Relaxed structures: amorphous SiO2/HfO2 with an oxide layer of 75% Sr and 25% U

Each slab has the added oxide between SiO2 below and HfO2 above. Learned potentials melted, quenched and relaxed it. DFT then relaxed only its middle, for up to 12 steps.

A slab (Hf24O108Si24Sr6U2), relaxed in r2SCAN:
164
Lattice="10.5 0 0 0 10.5 0 0 0 30" pbc="T T F"
O 4.816 9.271 5.489
O 5.303 1.534 5.615
O 2.946 6.941 5.712
O 7.318 10.379 5.7
O 1.127 8.597 5.803
O 5.71 4.229 5.916
Si 5.718 0.02 6.063
O 1.994 0.681 6.132
O 5.503 6.865 6.197
Si 4.252 7.87 6.205
O 0.053 6.23 6.279
O 7.854 5.862 6.415
Si 1.434 7.113 6.398
O 9.991 10.393 6.406
Si 5.011 2.874 6.497
O 3.381 3.003 6.463
O 0.699 2.908 6.573
Si 1.025 9.971 6.631
Si 8.499 0.38 6.712
O 8.59 2.023 6.69
Si 6.28 5.552 6.703
Si 2.096 2.129 6.888
Si 9.253 5.872 7.247
Si 9.8 2.844 7.42
O 5.594 0.103 7.686
O 3.852 8.416 7.672
O 9.397 4.352 7.786
O 5.571 2.79 8.042
O 1.685 7.072 8.017
O 1.512 9.627 8.162
O 8.112 10.235 8.155
O 6.005 5.307 8.304
O 2.183 1.842 8.493
O 9.069 6.907 8.511
Si 2.499 8.381 8.553
O 10.091 1.973 8.756
Si 6.66 10.375 8.868
Si 5.738 3.947 9.181
Si 1.028 1.932 9.608
O 4.273 4.243 9.906
O 6.651 9.052 9.902
O 6.924 3.604 10.149
Si 9.542 7.199 10.061
O 2.979 8.26 10.054
O 10.248 8.662 10.092
O 6.562 0.859 10.175
Sr 4.977 7.015 10.241
O 0.844 0.633 10.518
O 1.654 3.176 10.478
O 0.123 6.104 10.579
O 8.787 0.115 11.03
Si 3.035 3.906 10.994
Si 10.284 10.01 10.979
O 8.295 7.189 11.117
Si 7.21 10.136 11.132
O 2.522 5.385 11.471
Si 7.073 3.82 11.756
Si 1.028 5.897 11.916
O 8.658 3.618 12.018
O 6.475 5.276 12.07
O 3.716 3.116 12.191
O 4.503 0.588 12.456
O 5.543 7.597 12.482
O 0.218 9.748 12.508
O 6.307 2.66 12.633
O 7.093 9.624 12.621
O 1.196 7.294 12.729
Si 4.737 2.061 12.944
O 0.354 4.795 12.895
U 7.37 7.158 13.057
Sr 3.656 9.117 13.297
Si 9.415 4.187 13.365
Si 0.363 8.471 13.549
O 9.305 8.067 13.805
O 8.413 5.362 13.92
Sr 8.653 0.582 14.002
O 9.491 2.97 14.407
O 4.636 2.292 14.542
O 1.387 9.055 14.631
O 6.584 7.237 14.861
Sr 6.819 3.448 15.275
O 4.49 9.787 15.567
O 6.755 1.02 15.843
O 10.024 0.288 15.896
O 2.456 1.054 16.311
U 4.681 0.959 16.362
Sr 0.464 2.712 16.46
O 0.833 5.334 16.601
O 8.881 6.885 16.614
Hf 1.178 9.977 16.619
O 5.714 5.052 16.703
Hf 6.895 6.673 16.802
O 8.811 4.312 16.945
Si 9.817 5.647 17.028
O 1.248 8.067 17.067
O 4.876 2.65 17.243
Sr 8.283 10.154 17.625
O 6.593 8.349 17.677
O 3.996 7.376 17.809
Hf 2.194 6.627 17.91
O 0.196 0.031 18.408
O 6.029 0.252 18.477
Hf 5.251 4.266 18.548
O 3.18 4.65 18.519
O 3.357 10.185 18.468
O 9.923 5.651 18.687
O 6.942 5.644 18.753
Hf 4.936 8.874 18.754
O 9.827 2.606 18.968
Hf 8.545 4.032 19.037
O 6.839 2.978 19.16
O 1.512 7.264 19.631
O 4.392 2.299 19.974
Hf 10.386 0.992 20.078
O 1.745 2.203 20.051
Hf 3.078 0.646 20.196
Hf 6.342 1.214 20.168
O 8.327 0.549 20.305
Hf 2.918 3.869 20.332
O 8.715 7.713 20.322
O 5.476 7.796 20.262
Hf 10.403 6.557 20.411
Hf 7.042 6.72 20.474
O 4.85 4.778 20.628
O 1.272 4.891 20.847
O 8.499 5.013 20.813
O 1.382 10.24 20.839
O 4.899 10.303 20.77
O 3.157 0.991 22.424
O 6.653 0.987 22.425
O 10.157 0.986 22.43
O 3.159 6.241 22.432
O 6.654 6.237 22.434
O 10.154 6.237 22.434
O 3.151 3.714 22.626
O 6.653 3.713 22.626
O 10.157 3.71 22.625
O 3.153 8.965 22.629
O 6.655 8.96 22.624
O 10.154 8.961 22.621
Hf 1.404 4.825 22.919
Hf 4.903 4.827 22.919
Hf 8.406 4.827 22.917
Hf 1.403 10.077 22.911
Hf 4.906 10.075 22.912
Hf 8.404 10.076 22.911
Hf 3.154 2.238 24.011
Hf 6.652 2.239 24.009
Hf 10.155 2.24 24.012
Hf 3.154 7.491 24.016
Hf 6.655 7.488 24.016
Hf 10.155 7.493 24.013
O 1.412 0.945 24.384
O 4.906 0.945 24.384
O 8.397 0.948 24.381
O 1.402 3.385 24.444
O 4.9 3.385 24.44
O 8.406 3.387 24.437
O 1.411 6.197 24.388
O 4.905 6.194 24.394
O 8.406 6.197 24.39
O 1.4 8.638 24.438
O 4.906 8.634 24.437
O 8.405 8.638 24.437

A slab (Hf24O108Si24Sr6U2), relaxed in r2SCAN:
164
Lattice="10.5 0 0 0 10.5 0 0 0 29" pbc="T T F"
O 3.835 1.949 5.045
O 5.42 7.312 5.044
O 4.566 9.791 5.128
O 7.179 9.641 5.206
O 4.214 4.76 5.292
O 2.009 0.063 5.479
O 0.617 8.298 5.536
O 9.753 10.49 5.537
O 2.869 7.014 5.583
Si 5.799 8.831 5.61
Si 3.579 0.453 5.688
O 0.619 5.64 5.671
Si 4.319 6.324 5.787
O 7.817 1.751 5.895
Si 3.627 3.347 5.891
Si 8.202 0.136 6.017
Si 0.658 9.84 6.033
O 2.006 3.444 6.069
Si 1.352 7.005 6.132
O 9.778 3.491 6.179
Si 0.667 4.243 6.501
Si 8.435 2.931 6.879
O 5.976 8.555 7.203
O 3.978 0.544 7.266
O 4.425 3.103 7.287
O 7.401 4.099 7.402
O 4.625 6.351 7.39
O 0.725 9.852 7.642
O 8.092 10.269 7.612
O 1.272 7.04 7.765
Si 4.677 1.736 8.125
O 0.771 4.534 8.1
O 8.822 2.155 8.246
Si 5.634 7.336 8.216
O 6.238 1.427 8.449
Si 7.788 0.97 8.66
O 6.863 6.361 8.666
Si 7.202 4.764 8.885
Si 1.132 5.894 8.951
Si 1.004 9.902 9.22
O 3.766 1.892 9.422
O 4.972 8.192 9.448
O 0.935 0.995 9.538
O 2.499 9.304 9.471
O 6.011 3.948 9.657
O 8.475 4.52 9.833
O 2.496 5.964 9.835
O 0.011 5.967 10.128
O 8.079 0.56 10.157
O 10.442 9.11 10.17
Si 3.816 8.95 10.323
O 0.43 3.469 10.524
Si 0.83 1.948 10.836
Si 9.784 4.639 10.799
Si 3.761 1.46 10.95
O 4.246 10.388 11.053
Si 5.43 4.013 11.166
O 4.548 5.344 11.187
Si 3.211 6.231 11.269
O 3.516 7.828 11.454
Si 8.675 0.769 11.638
O 2.293 1.772 11.565
O 4.706 2.602 11.667
O 10.155 1.381 11.774
Si 10.081 8.79 11.761
O 9.386 7.422 12.171
O 8.794 9.781 12.226
O 6.531 4.256 12.303
O 7.652 1.692 12.428
O 9.404 4.524 12.371
O 2.498 5.768 12.637
O 0.92 9.136 12.608
U 7.686 3.327 13.726
Sr 7.404 8.21 13.67
Sr 0.186 6.355 13.803
Hf 1.971 9.861 14.201
Si 2.988 5.951 14.305
O 1.749 1.26 14.373
Sr 3.719 2.808 14.35
O 4.538 5.519 14.544
O 6.142 2.039 14.647
O 2.493 7.437 14.647
O 3.977 9.984 14.595
O 2.011 4.763 14.878
O 7.213 4.876 14.873
O 8.963 2.674 14.974
O 9.031 7.442 15.202
O 8.443 10.072 15.254
Hf 5.519 0.36 15.702
O 0.737 9.273 15.675
Sr 0.703 2.943 15.757
O 6.22 8.867 16.049
Hf 5.716 5.234 16.315
O 4.019 1.407 16.387
U 9.266 8.867 16.516
O 4.225 4.006 16.896
Sr 2.723 8.767 17.088
O 7.112 6.57 17.178
O 4.515 6.699 17.292
O 6.489 0.634 17.438
Sr 8.392 1.949 17.504
O 6.877 4.015 17.599
O 9.721 4.028 17.617
O 1.808 0.575 17.723
O 1.748 6.76 17.764
O 1.872 3.606 17.856
Hf 5.94 8.122 17.867
O 9.675 10.204 17.923
Hf 3.149 2.022 18.049
Hf 3.119 5.312 18.119
O 9.561 7.346 18.051
Hf 8.451 5.447 18.272
O 4.569 9.514 18.427
Hf 0.659 0.345 19.341
O 4.661 1.942 19.287
Hf 5.939 0.276 19.357
O 9.944 1.947 19.356
Hf 0.429 3.67 19.395
Hf 5.932 3.66 19.44
Hf 0.632 7.005 19.387
O 7.01 9 19.381
O 4.453 4.917 19.461
O 1.401 8.899 19.671
O 7.161 1.907 19.826
O 9.868 5.406 19.755
O 1.953 1.923 19.873
O 7.27 5.185 19.85
O 1.886 5.354 19.85
O 0.725 0.134 21.494
O 5.976 0.129 21.491
O 0.728 3.625 21.5
O 5.974 3.641 21.498
O 0.732 7.128 21.501
O 5.977 7.131 21.499
O 3.252 0.134 21.686
O 8.499 0.13 21.698
O 3.252 3.635 21.698
O 8.502 3.635 21.693
O 3.255 7.132 21.694
O 8.507 7.129 21.688
Hf 2.137 1.883 21.98
Hf 7.39 1.883 21.98
Hf 2.139 5.383 21.986
Hf 7.386 5.383 21.983
Hf 2.14 8.883 21.978
Hf 7.389 8.878 21.98
Hf 4.723 0.132 23.075
Hf 9.976 0.13 23.079
Hf 4.723 3.634 23.084
Hf 9.973 3.63 23.082
Hf 4.725 7.133 23.084
Hf 9.973 7.129 23.081
O 6.016 1.884 23.447
O 0.767 8.885 23.448
O 0.766 1.878 23.454
O 3.576 1.881 23.506
O 8.827 1.883 23.507
O 0.766 5.378 23.456
O 3.576 5.386 23.515
O 6.017 5.386 23.458
O 8.825 5.383 23.51
O 3.576 8.887 23.505
O 6.017 8.883 23.451
O 8.826 8.876 23.507

A slab (Hf24O108Si24Sr6U2), relaxed in r2SCAN:
164
Lattice="10.5 0 0 0 10.5 0 0 0 29" pbc="T T F"
O 3.696 0.195 5.01
O 1.957 2.213 5.048
O 0.95 10.071 5.097
O 6.264 9.827 5.21
O 7.103 7.134 5.384
O 8.821 9.131 5.393
Si 2.177 0.62 5.47
O 6.562 4.452 5.478
O 9.173 5.46 5.474
O 1.336 4.87 5.564
O 0.394 7.495 5.725
O 3.919 3.954 5.823
Si 7.304 8.705 5.838
Si 5.102 0.3 5.867
Si 2.313 3.588 5.914
Si 7.601 5.665 5.921
Si 10.387 9.056 5.881
O 5.554 1.892 5.987
Si 0.138 5.901 6.075
Si 5.445 3.518 6.281
O 2.238 0.575 7.079
O 10.259 9.547 7.424
O 4.855 10.169 7.351
O 2.057 3.175 7.462
O 7.612 5.646 7.543
O 6.982 8.707 7.452
O 0.058 5.784 7.689
O 5.776 3.847 7.871
Si 1.889 1.726 8.146
Si 5.565 8.991 8.217
O 4.657 7.613 8.256
O 0.335 1.472 8.543
Si 6.919 4.729 8.675
Si 10.296 10.442 8.752
O 2.764 5.736 8.921
Si 1.069 5.645 9.016
Si 4.285 6.413 9.327
O 8.9 0.13 9.509
O 2.712 1.606 9.493
O 5.719 5.606 9.451
O 8.08 4.187 9.608
O 5.662 9.613 9.694
O 0.392 4.349 9.804
O 0.719 9.598 9.805
O 0.756 6.929 9.976
Si 9.413 3.983 10.542
Si 0.643 8.305 10.771
O 9.253 2.384 10.9
O 4.089 6.967 10.867
Si 8.798 0.844 10.968
Si 6.114 9.757 11.22
O 7.327 0.307 11.321
Sr 2.541 0.766 11.628
O 6.299 8.209 11.719
O 9.781 8.202 11.708
O 1.861 8.671 11.791
O 9.429 4.862 11.858
O 5.906 5.534 12.131
Si 5.16 7.029 12.121
O 5.08 0.152 12.156
O 9.727 0.242 12.172
O 5.568 2.826 12.232
Sr 1.298 4.617 12.808
Si 9.552 9.303 12.954
Si 5.672 1.429 13.081
Si 5.577 4.236 13.102
Sr 8.158 6.425 13.148
O 2.155 2.405 13.375
Si 1.802 8.382 13.431
O 4.772 7.293 13.608
O 7.159 1.295 13.707
O 1.856 6.85 13.713
O 8.294 8.963 13.842
O 4.193 4.29 13.909
O 0.406 9.21 13.858
O 2.942 9.373 14.03
O 6.889 4.24 14.078
O 4.739 1.455 14.392
O 9.931 3.184 14.406
Hf 8.088 2.766 14.796
O 9.811 5.901 14.921
Hf 3.173 2.587 15.036
O 1.844 4.612 15.263
Sr 3.78 6.198 15.45
Si 3.001 9.625 15.662
Sr 6.626 10.009 15.668
O 2.646 0.695 15.866
Sr 0.097 0.41 15.97
U 10.498 4.565 16.043
O 8.231 1.357 16.234
O 1.674 8.766 16.189
O 4.355 8.908 16.225
O 8.524 3.886 16.499
O 0.884 2.851 16.73
O 4.193 3.385 16.68
O 0.024 6.3 17.866
O 5.78 6.553 17.909
O 10.095 9.158 17.946
O 6.392 9.309 18.03
O 6.327 1.391 18.101
Hf 8.161 2.425 18.116
O 2.892 6.819 18.088
U 1.213 8.134 18.221
O 9.986 1.242 18.267
Hf 4.776 8.281 18.309
O 2.922 9.414 18.279
Hf 4.83 2.758 18.429
O 2.891 1.8 18.508
O 6.748 3.835 18.687
Hf 1.013 2.613 18.753
O 9.652 3.742 18.89
Hf 6.298 5.596 19.527
O 1.492 4.349 19.588
O 4.447 4.373 19.585
Hf 6.504 0.026 19.719
Hf 10.027 5.513 19.692
Hf 3.009 0.24 19.826
Hf 2.989 5.67 19.82
Hf 9.791 10.428 19.83
O 1.13 9.435 19.942
O 8.193 6.259 20.033
O 4.714 9.518 19.976
O 8.156 1.515 20.09
O 8.158 9.429 20.066
O 4.719 1.533 20.238
O 1.155 6.823 20.203
O 4.667 6.885 20.218
O 1.129 1.42 20.332
O 2.921 0.349 21.884
O 6.426 0.35 21.885
O 9.925 0.349 21.886
O 2.929 5.6 21.885
O 6.431 5.599 21.881
O 9.926 5.598 21.883
O 2.93 2.877 22.085
O 6.432 2.878 22.082
O 9.929 2.877 22.083
O 2.929 8.128 22.079
O 6.428 8.127 22.076
O 9.929 8.127 22.079
Hf 1.178 1.765 22.37
Hf 4.681 1.767 22.369
Hf 8.179 1.765 22.371
Hf 1.179 7.016 22.366
Hf 4.678 7.016 22.364
Hf 8.178 7.015 22.364
Hf 2.93 4.351 23.471
Hf 6.432 4.354 23.469
Hf 9.929 4.351 23.471
Hf 2.928 9.603 23.469
Hf 6.427 9.6 23.468
Hf 9.927 9.602 23.469
O 1.176 0.397 23.843
O 4.676 0.398 23.841
O 8.177 0.398 23.846
O 1.18 5.646 23.839
O 4.681 5.648 23.838
O 8.179 5.651 23.842
O 1.178 3.205 23.898
O 4.683 3.207 23.895
O 8.18 3.208 23.895
O 1.178 8.456 23.891
O 4.679 8.456 23.892
O 8.176 8.457 23.888

A slab (Hf24O108Si24Sr6U2), relaxed in r2SCAN:
164
Lattice="10.5 0 0 0 10.5 0 0 0 30" pbc="T T F"
O 8.274 3.358 5.499
O 6.327 1.685 5.58
O 5.627 4.313 5.814
O 10.084 5.055 5.908
O 4.597 10.316 5.94
O 1.891 0.118 6.039
Si 6.782 3.162 6.071
O 0.167 2.249 6.213
O 9.786 10.264 6.34
Si 9.652 3.538 6.355
O 1.067 7.062 6.361
O 9.02 7.674 6.38
O 7.184 9.766 6.443
Si 5.993 0.391 6.508
O 3.271 8.268 6.58
Si 0.534 0.724 6.743
O 3.303 5.57 6.656
Si 10.114 6.482 6.718
Si 3.222 9.884 6.661
Si 8.67 9.215 6.871
Si 4.653 4.762 7.08
Si 2.508 6.942 7.073
O 6.888 3.154 7.699
O 4.352 3.371 7.917
O 9.363 3.619 7.938
O 5.704 0.952 8.032
O 5.41 5.811 8.046
O 3.261 10.345 8.213
O 9.987 6.098 8.31
O 0.81 0.624 8.372
Si 5.638 2.513 8.505
O 8.748 9.251 8.492
O 2.224 7.022 8.665
Si 9.175 4.836 8.977
O 6.569 7.898 8.99
O 7.698 5.417 9.241
Si 6.348 6.304 9.246
Si 2.168 0.381 9.262
Si 7.663 8.898 9.654
O 2.774 1.736 9.894
O 5.779 2.82 10.07
O 9.956 4.39 10.261
Si 2.327 6.926 10.286
O 6.814 10.147 10.269
O 2.143 9.812 10.469
O 5.728 6.144 10.744
O 3.116 5.582 10.838
O 3.587 7.857 10.919
O 8.34 8.143 10.931
O 1.034 7.268 11.202
Si 2.61 2.089 11.473
O 1.119 2.624 11.62
Si 10.26 3.498 11.608
Si 4.333 6.454 11.592
Si 5.43 2.851 11.664
Si 3.101 9.681 11.837
Si 6.201 10.333 11.762
O 8.915 2.753 11.927
O 3.832 3.059 11.875
O 4.768 9.619 12.011
O 5.95 1.367 12.165
Sr 7.932 5.314 12.19
O 2.849 0.764 12.397
O 0.043 4.77 12.549
O 6.173 3.844 12.631
Si 8.441 8.505 12.555
Si 0.93 7.906 12.744
O 10.03 8.763 12.805
O 7.399 9.804 12.762
O 2.223 8.882 12.94
O 4.575 6.491 13.144
O 7.837 7.341 13.437
Sr 7.699 2.211 13.836
O 1.03 6.851 13.953
Hf 0.521 4.975 14.433
O 8.909 4.428 14.46
O 9.993 1.553 14.63
O 2.055 3.88 14.738
Sr 5.817 8.139 14.862
Sr 2.402 1.36 15.24
Sr 4.139 4.99 15.212
O 4.451 10.278 15.52
O 6.545 5.065 15.563
O 7.308 0.558 15.729
U 8.285 5.15 16.261
O 10.264 5.623 16.265
O 0.143 9.94 16.331
U 9.495 1.027 16.384
O 7.737 7.367 16.539
O 4.29 7.123 16.634
Hf 5.605 0.675 16.721
O 4.493 2.448 16.668
O 8.226 2.954 16.813
O 0.817 2.064 17.037
Sr 0.672 7.815 17.515
O 5.707 9.65 18.132
Si 7.927 7.463 18.177
O 8.904 0.772 18.272
O 8.658 5.953 18.313
Hf 4.455 7.993 18.337
O 2.621 4.112 18.468
O 2.654 8.973 18.476
O 6.195 4.178 18.573
O 9.043 8.566 18.582
Hf 4.395 3.015 18.663
O 5.905 1.573 18.823
O 6.431 7.241 18.812
Hf 1.089 2.648 18.904
O 9.691 3.534 18.919
Hf 7.795 2.663 18.983
O 3.037 1.539 19.226
O 0.833 6.265 19.591
O 4.17 6.488 19.736
O 0.609 0.947 19.819
Hf 9.435 10.143 20.034
Hf 2.382 10.225 20.021
Hf 2.533 5.322 20.129
Hf 9.598 5.259 20.113
Hf 6.258 5.542 20.147
Hf 6.195 10.405 20.106
O 7.877 1.169 20.38
O 4.309 3.952 20.544
O 4.344 9.465 20.51
O 0.969 3.904 20.624
O 7.741 3.917 20.57
O 7.981 6.38 20.616
O 0.711 9.108 20.561
O 7.666 9.18 20.596
O 2.547 5.091 22.213
O 6.048 5.095 22.214
O 9.54 5.095 22.215
O 2.547 10.34 22.208
O 6.048 10.343 22.21
O 9.539 10.344 22.209
O 2.55 2.564 22.404
O 6.052 2.567 22.409
O 9.55 2.568 22.407
O 2.55 7.814 22.406
O 6.05 7.816 22.41
O 9.548 7.817 22.407
Hf 0.8 3.68 22.695
Hf 4.3 3.68 22.695
Hf 7.8 3.685 22.698
Hf 0.8 8.928 22.691
Hf 4.301 8.929 22.692
Hf 7.799 8.934 22.695
Hf 2.55 1.092 23.791
Hf 6.051 1.094 23.795
Hf 9.549 1.095 23.794
Hf 2.55 6.343 23.796
Hf 6.051 6.344 23.799
Hf 9.548 6.345 23.799
O 0.801 2.24 24.22
O 4.299 2.239 24.221
O 7.801 2.241 24.222
O 0.798 5.049 24.166
O 4.3 5.049 24.169
O 7.797 5.051 24.177
O 0.8 7.491 24.221
O 4.299 7.491 24.223
O 7.801 7.493 24.224
O 0.797 10.299 24.161
O 4.299 10.298 24.164
O 7.798 10.3 24.171

A slab (Hf24O108Si24Sr6U2), relaxed in r2SCAN:
164
Lattice="10.5 0 0 0 10.5 0 0 0 30" pbc="T T F"
O 10.432 10.447 5.297
O 2.629 0.649 5.398
O 0.204 5.222 5.395
O 7.85 9.579 5.42
O 2.8 4.302 5.515
O 0.784 2.546 5.576
O 5.471 4.987 5.627
O 8.093 5.905 5.586
O 9.876 7.841 5.749
O 6.049 7.687 5.78
O 5.212 10.276 5.794
Si 1.084 0.961 5.879
Si 1.238 4.073 5.976
Si 9.383 9.387 5.99
O 4.524 2.376 6.111
Si 6.55 6.152 6.093
Si 9.622 6.257 6.096
Si 4.257 4.004 6.21
Si 6.425 9.243 6.178
Si 4.026 0.804 6.267
O 1.032 0.646 7.466
O 1.184 4.244 7.588
O 9.28 9.691 7.595
O 6.723 6.075 7.688
O 9.85 6.064 7.714
O 3.598 0.367 7.8
O 4.113 4.438 7.768
O 6.734 9.429 7.78
Si 8.024 10.09 8.544
Si 2.177 0.593 8.589
O 7.815 1.216 8.634
Si 0.467 5.274 8.608
O 5.628 2.714 8.914
O 7.869 3.928 8.882
O 1.425 6.65 9.005
Si 7.113 5.377 9.093
Si 4.696 4.01 9.193
O 1.883 9.551 9.204
Si 7.188 2.511 9.359
O 2.056 1.754 9.634
O 5.677 5.113 9.813
Si 1.313 8.12 9.769
O 0.172 4.562 10.013
O 10.243 8.24 10.129
O 8.089 9.581 10.053
O 7.913 6.219 10.215
O 3.521 3.797 10.261
Si 2.772 2.514 10.861
O 7.306 2.389 10.977
Si 9.217 9.028 11.095
O 2.058 8.053 11.222
O 5.875 7.406 11.361
O 3.802 1.507 11.533
Si 0.699 4.414 11.54
Si 7.342 6.803 11.63
O 1.529 3.028 11.748
O 4.428 9.474 11.818
O 1.683 5.585 12.042
O 8.403 7.957 12.066
O 9.787 10.093 12.103
Si 4.482 0.424 12.539
O 9.892 4.264 12.486
Si 2.135 7.077 12.506
Si 4.981 8.1 12.519
Si 7.002 2.211 12.551
O 6.06 0.878 12.772
O 7.243 5.799 12.887
O 3.734 7.069 12.925
O 6.188 3.454 13.189
Sr 1.314 10.071 13.365
O 8.318 1.947 13.467
O 3.418 3.614 13.785
O 1.308 7.615 13.75
O 5.849 8.447 13.812
O 3.652 0.358 13.879
Si 6.655 4.791 14.017
Sr 7.934 9.884 14.021
U 9.85 3.341 14.344
O 0.595 1.71 14.38
O 7.961 4.385 14.938
O 0.843 4.695 14.856
O 5.399 5.339 14.901
U 3.063 4.808 15.055
O 10.052 9.732 15.312
Sr 4.459 1.156 15.897
Sr 0.19 7.454 15.942
Sr 5.242 7.816 16.01
O 9.771 2.695 16.167
O 2.745 6.347 16.18
Hf 0.299 0.777 16.264
O 2.998 3.183 16.349
O 6.748 10.031 16.293
O 2.134 10.327 16.353
Sr 7.917 3.192 17.581
O 9.254 0.686 17.705
O 9.219 5.284 17.983
O 8.965 8.216 18.042
O 3.735 8.3 17.979
O 1.175 1.389 18.134
O 6.44 8.058 18.135
O 1.173 8.207 18.102
Hf 7.609 10.009 18.084
O 3.713 1.247 18.186
O 1.334 4.773 18.183
O 3.799 4.883 18.193
Hf 2.486 9.974 18.349
O 6.516 1.355 18.393
Hf 2.689 3.115 18.446
O 6.551 4.964 18.39
Hf 2.53 6.523 18.472
Hf 7.851 6.559 18.711
Hf 10.281 1.224 19.626
O 9.341 2.986 19.59
Hf 10.385 4.765 19.605
Hf 5.088 1.163 19.733
Hf 5.126 4.976 19.744
Hf 5.108 8.304 19.658
Hf 10.293 8.34 19.667
O 4.336 3.063 19.869
O 3.945 6.638 19.943
O 3.948 9.982 19.878
O 1.247 9.999 20.048
O 9.167 10.031 19.952
O 1.444 3.011 20.113
O 1.258 6.55 20.068
O 6.492 9.961 20.061
O 9.209 6.594 20.199
O 6.535 6.64 20.317
O 5.342 8.363 21.695
O 0.138 1.225 21.788
O 0.191 4.76 21.754
O 5.416 4.844 21.785
O 0.166 8.269 21.826
O 5.481 1.316 21.924
O 2.747 4.82 21.926
O 2.669 8.281 21.866
O 2.687 1.163 22.012
Hf 1.847 3.027 22.153
O 7.942 4.52 22.216
Hf 1.64 6.482 22.172
Hf 1.558 9.978 22.236
Hf 6.673 9.976 22.159
Hf 6.883 6.346 22.343
O 7.918 8.372 22.387
O 7.992 0.888 22.811
Hf 6.794 2.825 23.302
Hf 4.157 8.255 23.281
Hf 9.521 4.706 23.4
Hf 4.276 4.955 23.435
Hf 9.579 8.047 23.437
Hf 4.208 1.068 23.533
Hf 9.754 1.368 23.532
O 3.433 3.032 23.604
O 0.517 3.031 23.679
O 0.326 6.458 23.741
O 5.505 6.784 23.717
O 5.452 9.791 23.729
O 3.013 6.572 23.77
O 2.902 9.915 23.842
O 8.386 6.398 23.86
O 10.425 9.943 23.885
O 8.604 2.978 24.241
O 5.965 4.311 24.221
O 5.734 1.758 24.541

A slab (Hf24O108Si24Sr6U2), relaxed in r2SCAN:
164
Lattice="10.5 0 0 0 10.5 0 0 0 30" pbc="T T F"
O 8.019 7.15 5.479
O 6.321 9.27 5.584
O 5.318 6.712 5.73
O 8.17 0.663 5.934
O 4.869 4.063 5.871
O 5.598 1.404 6.106
O 0.346 6.641 6.126
Si 6.573 7.713 6.057
O 3.066 2.214 6.284
Si 6.651 0.181 6.371
O 2.818 5.676 6.377
O 0.367 1.914 6.522
Si 4.449 5.534 6.471
Si 9.285 6.987 6.517
Si 4.62 2.615 6.604
O 8.524 3.012 6.703
Si 9.27 1.555 6.799
O 1.88 10.378 6.849
Si 1.857 1.486 7.081
Si 1.638 6.504 7.128
O 9.398 8.479 7.17
O 8.886 5.684 7.4
O 2.342 7.92 7.448
O 6.735 7.722 7.677
Si 8.494 4.187 7.816
O 6.513 10.289 7.969
O 9.37 0.597 8.122
O 4.791 5.529 8.066
Si 1.972 9.331 8.082
O 4.869 2.918 8.205
Si 9.541 9.507 8.426
O 7.057 4.287 8.516
O 1.124 5.967 8.594
O 2.27 1.735 8.669
O 9.59 3.572 8.844
Si 6.81 8.898 8.786
Si 5.484 4.293 8.861
O 0.569 9.319 8.919
O 3.149 9.835 9.075
Si 0.142 4.816 9.449
O 8.32 9.07 9.394
Si 3.107 0.854 9.766
O 5.835 8.495 10.127
O 9.668 5.878 10.227
O 4.48 1.576 10.301
O 5.26 4.425 10.371
O 0.893 3.914 10.606
O 2.224 0.846 11.098
Si 5.121 8.084 11.629
Si 5.1 2.123 11.72
O 6.717 2.304 11.717
O 9.016 3.553 11.716
O 3.521 8.585 11.684
Si 5.361 4.908 11.879
O 4.846 6.418 11.899
O 1.089 7.227 11.949
O 8.672 7.899 11.918
Si 0.117 3.411 11.982
U 9.652 6.363 12.232
O 4.556 3.561 12.446
O 6.899 4.842 12.431
Si 1.555 0.752 12.528
O 0.388 1.891 12.486
Si 7.647 3.339 12.605
Si 2.165 8.284 12.578
O 4.733 0.89 12.684
O 1.227 9.682 12.768
O 5.944 8.494 12.937
O 0.392 4.611 13.066
O 2.421 1.17 13.85
O 2.565 7.739 14.036
Sr 8.085 9.084 14.019
Si 4.028 0.988 14.118
O 7.932 3.045 14.113
O 9.593 6.856 14.103
O 4.673 2.149 15.008
Sr 1.295 6.027 15.008
O 4.323 10.143 14.983
Sr 4.711 7.725 15.212
O 9.557 9.501 16.048
O 7.136 10.381 16.033
Sr 1.472 10.141 16.242
Sr 8.259 3.645 16.39
Hf 5.227 0.746 16.52
Sr 4.74 4.12 16.563
O 3.049 5.796 16.565
O 6.331 6.13 16.631
Si 8.61 0.083 16.771
O 9.497 1.493 16.792
O 2.885 8.27 16.869
O 6.378 2.278 17.045
O 3.258 1.206 17.059
U 2.941 6.96 18.327
O 8.3 0.14 18.44
O 4.902 8.007 18.41
O 5.223 0.16 18.478
O 1.172 2.895 18.527
O 8.428 5.425 18.472
O 1.031 5.657 18.472
Hf 6.529 6.712 18.537
O 0.951 8.168 18.49
O 1.135 0.347 18.62
O 4.679 5.479 18.608
O 8.201 7.982 18.56
O 4.63 2.761 18.818
O 8.233 2.775 18.781
Hf 2.806 1.714 18.93
Hf 10.008 1.712 18.945
Hf 9.896 6.932 19.008
Hf 6.47 1.806 19.098
O 2.974 8.4 20.026
Hf 4.815 9.413 20.048
Hf 1.202 4.345 20.096
Hf 8.158 9.41 20.142
Hf 1.177 9.483 20.105
Hf 4.625 4.286 20.207
Hf 8.228 4.295 20.179
O 2.851 3.199 20.438
O 10.02 3.184 20.409
O 6.549 5.688 20.441
O 6.462 8.36 20.371
O 3.032 0.385 20.486
O 9.925 0.43 20.547
O 6.44 3.213 20.514
O 2.901 5.728 20.462
O 9.926 8.376 20.465
O 6.569 0.411 20.596
O 9.953 5.708 20.614
O 1.223 4.559 22.241
O 4.719 4.561 22.244
O 8.228 4.563 22.243
O 1.219 9.81 22.236
O 4.729 9.812 22.237
O 8.223 9.813 22.236
O 1.227 1.839 22.424
O 4.722 1.839 22.429
O 8.225 1.839 22.429
O 1.224 7.085 22.434
O 4.723 7.087 22.431
O 8.222 7.088 22.432
Hf 2.973 0.721 22.715
Hf 6.473 0.722 22.717
Hf 9.975 0.72 22.716
Hf 2.973 5.968 22.726
Hf 6.472 5.971 22.723
Hf 9.973 5.969 22.726
Hf 1.226 3.303 23.822
Hf 4.723 3.304 23.824
Hf 8.226 3.304 23.822
Hf 1.223 8.555 23.82
Hf 4.724 8.556 23.82
Hf 8.223 8.559 23.821
O 2.973 2.151 24.249
O 6.473 2.157 24.245
O 9.977 2.154 24.243
O 2.969 4.595 24.2
O 6.474 4.598 24.194
O 9.978 4.597 24.2
O 6.472 7.408 24.249
O 9.972 7.407 24.249
O 2.971 9.845 24.183
O 9.973 9.849 24.191
O 6.475 9.851 24.192
O 2.976 7.405 24.252
